Relaxed structures: F-43m CuI(110) on Fm-3m HfO2(110)

2 cells of CuI(110) on 3 of HfO2(110), with [001] along [1-1-2]; the film is strained by +3.1% and +3.1% in the plane and −2.5% along its normal. The learned potential PET-MAD placed the film on the substrate, for up to three pairs of terminations. DFT then relaxed up to 6 Å on each side of the interface, with the rest of the substrate held and the rest of the film rigid, and the same atoms of each slab alone.

The interface (18 Cu, 33 Hf, 18 I and 66 O atoms), relaxed in r2SCAN+rVV10:
135
Lattice="3.5624 5.0379 0 -7.1247 5.0379 0 0 0 50.4" pbc="T T F"
O -5.343 3.824 6.646
O -1.781 3.824 6.646
O 1.782 3.824 6.646
O -5.343 6.25 6.648
O -1.781 6.25 6.648
O 1.782 6.25 6.648
Hf -3.561 5.034 6.903
Hf 0.001 5.034 6.903
Hf -3.561 10.072 6.903
Hf -1.779 2.517 8.301
Hf -5.342 7.554 8.301
Hf -1.779 7.554 8.301
O 0.001 1.262 8.473
O -3.56 3.763 8.472
O 0.002 3.763 8.472
O -3.561 6.3 8.473
O 0.001 6.3 8.473
O -3.56 8.801 8.472
Hf -0.001 0 10.325
O -1.78 1.262 10.253
O -5.343 3.783 10.253
O -1.781 3.783 10.253
O 1.782 3.783 10.253
Hf -3.563 5.038 10.325
Hf -0.001 5.038 10.325
O -5.343 6.3 10.253
O -1.78 6.3 10.253
O 0 1.26 12.038
Hf -1.781 2.519 12.038
Hf 1.781 2.519 12.038
O -3.562 3.778 12.038
O 0 3.779 12.038
O -3.562 6.297 12.038
O 0 6.297 12.038
Hf -1.781 7.557 12.038
O -3.562 8.816 12.038
Hf 0 0 13.819
O -1.781 1.259 13.819
O -5.344 3.778 13.819
O -1.781 3.778 13.819
O 1.781 3.779 13.819
Hf -3.562 5.038 13.819
Hf 0 5.038 13.819
O -5.343 6.297 13.819
O -1.781 6.297 13.819
O 0 1.26 15.601
Hf -1.781 2.519 15.601
Hf 1.781 2.519 15.601
O -3.562 3.778 15.601
O 0 3.779 15.601
O -3.562 6.297 15.601
O 0 6.297 15.601
Hf -1.781 7.557 15.601
O -3.562 8.816 15.601
Hf 0 0 17.382
O -1.781 1.259 17.382
O -5.344 3.778 17.382
O -1.781 3.778 17.382
O 1.781 3.779 17.382
Hf -3.562 5.038 17.382
Hf 0 5.038 17.382
O -5.343 6.297 17.382
O -1.781 6.297 17.382
O 0 1.26 19.163
Hf -1.781 2.519 19.163
Hf 1.781 2.519 19.163
O -3.562 3.778 19.163
O 0 3.779 19.163
O -3.562 6.297 19.163
O 0 6.297 19.163
Hf -1.781 7.557 19.163
O -3.562 8.816 19.163
O 1.758 4.034 20.748
Hf 0.011 5.056 20.937
Hf 3.475 5.053 20.898
O -1.839 6.437 20.901
O -5.368 3.946 20.975
O -1.741 3.947 20.97
Hf -3.533 5.063 20.957
O -5.169 6.505 21.035
O -1.851 1.456 21.055
Hf -1.817 7.605 22.619
O -3.692 8.672 22.624
O 0.075 1.095 22.685
O -3.549 3.571 22.666
O 0.159 3.588 22.69
Hf -1.688 2.585 22.866
O -0.297 6.109 22.883
O -3.383 6.145 23.024
Hf -5.296 7.295 23.021
Hf -3.605 9.891 24.323
O -1.703 4.066 24.402
Hf 0.19 4.887 24.397
O 1.861 6.204 24.381
O -1.891 8.518 24.467
O 1.792 3.658 24.605
Hf -3.773 4.721 24.577
O -5.45 6.018 24.596
O -3.421 4.947 26.433
I -0.343 6.429 26.904
Cu -3.572 6.666 27.283
I -3.74 9.164 27.332
Cu -2.58 3.829 27.734
Cu 0.928 4.434 27.849
I -0.689 3.02 29.193
Cu 0.292 0.607 29.527
I -4.276 5.57 29.553
I -0.708 6.888 31.3
I 2.736 4.306 31.411
Cu 0.096 4.462 31.438
Cu -3.268 6.962 31.504
Cu 0.149 0.592 33.447
Cu -3.413 3.111 33.447
I -0.782 3.055 33.446
I -4.344 5.574 33.446
I 2.78 4.314 35.509
Cu 0.149 4.37 35.51
I -0.782 6.833 35.509
Cu -3.413 6.889 35.51
Cu 0.149 0.592 37.573
Cu -3.413 3.111 37.573
I -0.782 3.055 37.572
I -4.344 5.574 37.572
I 2.736 4.245 39.558
I -0.826 6.764 39.558
Cu 0.13 4.328 39.778
Cu -3.432 6.847 39.778
Cu 0.029 0.39 41.725
Cu -3.533 2.909 41.725
I -0.886 2.889 41.66
I -4.449 5.407 41.66
Cu 0.469 4.835 42.649
Cu -3.093 7.354 42.649
I 2.684 4.188 43.76
I -0.878 6.707 43.76

The strained slab of F-43m CuI(110) alone (18 Cu and 18 I atoms), relaxed in r2SCAN+rVV10:
36
Lattice="3.5624 5.0379 0 -7.1247 5.0379 0 0 0 30.24" pbc="T T F"
I -0.715 6.498 6.892
I -4.273 9.018 6.891
Cu 0.707 4.66 8.112
Cu -2.86 7.176 8.111
Cu -0.408 0.511 8.863
Cu -3.974 3.028 8.866
I -1.096 2.975 8.939
I -4.659 5.492 8.944
Cu 0.118 4.295 10.772
Cu -3.441 6.816 10.774
I 2.696 4.23 11.066
I -0.865 6.747 11.068
Cu 0.123 0.593 13.036
Cu -3.439 3.112 13.036
I -0.808 3.056 13.035
I -4.37 5.575 13.035
I 2.755 4.315 15.098
Cu 0.123 4.371 15.099
I -0.808 6.834 15.098
Cu -3.439 6.89 15.099
Cu 0.123 0.593 17.162
Cu -3.439 3.112 17.162
I -0.808 3.056 17.161
I -4.37 5.575 17.161
I 2.71 4.246 19.147
I -0.852 6.765 19.147
Cu 0.104 4.33 19.367
Cu -3.458 6.849 19.367
I -0.912 2.89 21.249
I -4.474 5.409 21.249
Cu 0.004 0.392 21.314
Cu -3.559 2.91 21.314
Cu 0.443 4.836 22.238
Cu -3.119 7.355 22.238
I 2.658 4.189 23.349
I -0.904 6.708 23.349
